Relaxed structures: Fm-3m RbF(100) on P-43m Cu3NbSe4(100)

4 cells of RbF(100) on 2 of Cu3NbSe4(100), with [01-1] along [011]; the film is strained by +0.6% and +0.6% in the plane and +0.0% along its normal. The learned potential PET-MAD placed the film on the substrate, for up to three pairs of terminations. DFT then relaxed up to 6 Å on each side of the interface, with the rest of the substrate held and the rest of the film rigid, and the same atoms of each slab alone.

The interface (24 Cu, 28 F, 8 Nb, 28 Rb and 32 Se atoms), relaxed in r2SCAN+rVV10:
120
Lattice="5.6223 5.6223 0 -5.6223 5.6223 0 0 0 53.76" pbc="T T F"
Cu 2.804 2.813 6.503
Se 1.373 1.376 7.639
Se -1.383 4.239 7.618
Se 1.382 7.003 7.615
Se -1.377 9.865 7.637
Nb 2.81 8.432 8.949
Cu -0.012 2.856 9.04
Cu -2.77 5.608 9.038
Cu 2.76 5.633 9.04
Cu 0.01 8.381 9.039
Nb 2.809 2.81 9.088
Se 4.21 7.029 10.409
Se 1.406 9.831 10.41
Se 1.393 4.223 10.475
Se -1.401 7.014 10.473
Cu -2.811 2.811 11.832
Cu 2.811 2.811 11.832
Se 1.397 1.397 13.229
Se -1.397 4.226 13.229
Se 4.226 4.226 13.229
Se 1.397 7.019 13.229
Nb -2.811 2.811 14.643
Cu 0 2.811 14.643
Nb 2.811 2.811 14.643
Cu -2.811 5.622 14.643
Cu 2.811 5.622 14.643
Cu 0 8.433 14.643
Se -1.397 1.397 16.057
Se -4.226 4.226 16.057
Se 1.397 4.226 16.057
Se -1.397 7.019 16.057
Cu -2.811 2.811 17.454
Cu 2.811 2.811 17.454
Se 1.397 1.397 18.851
Se -1.397 4.226 18.851
Se 4.226 4.226 18.851
Se 1.397 7.019 18.851
Nb -2.811 2.811 20.265
Cu 0 2.811 20.265
Nb 2.811 2.811 20.265
Cu -2.811 5.622 20.265
Cu 2.811 5.622 20.265
Cu 0 8.433 20.265
Se -1.397 1.397 21.68
Se -4.226 4.226 21.68
Se 1.397 4.226 21.68
Se -1.397 7.019 21.68
Cu 2.809 8.431 23.046
Cu 2.807 2.807 23.098
Se -1.4 4.222 24.425
Se 1.39 7.013 24.419
Se 1.401 1.401 24.493
Se 4.21 4.21 24.495
Cu 2.752 5.609 25.85
Nb 2.805 8.428 25.828
Cu 0 2.852 25.852
Cu -2.769 5.623 25.853
Cu -0.014 8.375 25.851
Nb 2.805 2.805 25.953
Se 1.364 4.242 27.277
Se -1.381 6.987 27.278
Se 4.221 7.003 27.259
Se 1.381 9.845 27.259
Cu 2.786 8.409 28.477
Rb 0.074 2.772 30.44
Rb 2.763 5.466 30.438
Rb -2.854 5.702 30.443
Rb -0.16 8.39 30.441
F 2.766 8.393 30.363
F -0.051 5.577 30.608
F 5.575 5.579 30.579
F 2.766 2.772 30.681
F -0.081 2.76 33.247
F -2.875 5.556 33.248
F 2.75 5.594 33.248
F -0.043 8.385 33.249
Rb 2.749 2.764 33.345
Rb -0.063 5.572 33.288
Rb 5.562 5.573 33.276
Rb 2.751 8.387 33.258
Rb -0.061 2.744 36.069
Rb -2.872 5.555 36.069
F -0.061 5.555 36.069
Rb 2.75 5.555 36.069
F -2.872 8.366 36.069
Rb -0.061 8.366 36.069
F 2.75 8.366 36.069
F -0.061 11.177 36.069
F -0.061 2.744 38.864
F -2.872 5.555 38.864
Rb -0.061 5.555 38.864
F 2.75 5.555 38.864
Rb -2.872 8.366 38.864
F -0.061 8.366 38.864
Rb 2.75 8.366 38.864
Rb -0.061 11.177 38.864
Rb -0.061 2.744 41.658
Rb -2.872 5.555 41.658
F -0.061 5.555 41.658
Rb 2.75 5.555 41.658
F -2.872 8.366 41.658
Rb -0.061 8.366 41.658
F 2.75 8.366 41.658
F -0.061 11.177 41.658
Rb -0.052 5.563 44.449
Rb -2.863 8.374 44.449
Rb 2.759 8.374 44.449
Rb -0.052 11.186 44.449
F -0.063 2.747 44.479
F -2.874 5.558 44.479
F 2.748 5.558 44.479
F -0.063 8.369 44.479
Rb -0.062 2.744 47.249
Rb -2.873 5.555 47.249
F -0.063 5.553 47.197
Rb 2.749 5.555 47.249
F -2.874 8.364 47.197
Rb -0.062 8.366 47.249
F 2.748 8.364 47.197
F -0.063 11.175 47.197

The strained slab of Fm-3m RbF(100) alone (28 F and 28 Rb atoms), relaxed in r2SCAN+rVV10:
56
Lattice="5.6223 5.6223 0 -5.6223 5.6223 0 0 0 30.24" pbc="T T F"
Rb -0.069 2.747 6.732
Rb -2.88 5.557 6.735
Rb 2.742 5.561 6.735
Rb -0.067 8.368 6.733
F 2.741 2.746 6.787
F -0.07 5.557 6.788
F 5.552 5.557 6.788
F 2.742 8.369 6.783
F -0.073 2.745 9.508
Rb 2.742 2.746 9.546
F -2.884 5.556 9.509
Rb -0.071 5.555 9.539
F 2.738 5.558 9.509
Rb 5.551 5.555 9.538
F -0.071 8.367 9.508
Rb 2.742 8.368 9.54
Rb -0.065 2.735 12.328
Rb -2.876 5.546 12.328
F -0.065 5.546 12.328
Rb 2.746 5.546 12.328
F -2.876 8.357 12.328
Rb -0.065 8.357 12.328
F 2.746 8.357 12.328
F -0.065 11.168 12.328
F -0.065 2.735 15.122
F -2.876 5.546 15.122
Rb -0.065 5.546 15.122
F 2.746 5.546 15.122
Rb -2.876 8.357 15.122
F -0.065 8.357 15.122
Rb 2.746 8.357 15.122
Rb -0.065 11.168 15.122
Rb -0.065 2.735 17.916
Rb -2.876 5.546 17.916
F -0.065 5.546 17.916
Rb 2.746 5.546 17.916
F -2.876 8.357 17.916
Rb -0.065 8.357 17.916
F 2.746 8.357 17.916
F -0.065 11.168 17.916
F -0.067 2.737 20.737
F -2.878 5.548 20.737
F 2.744 5.548 20.737
Rb -0.056 5.554 20.708
Rb -2.867 8.365 20.708
F -0.067 8.36 20.737
Rb 2.755 8.365 20.708
Rb -0.056 11.176 20.708
Rb -0.066 2.735 23.508
Rb -2.877 5.546 23.508
F -0.067 5.544 23.456
Rb 2.745 5.546 23.508
F -2.878 8.355 23.456
Rb -0.066 8.357 23.508
F 2.744 8.355 23.456
F -0.067 11.166 23.456
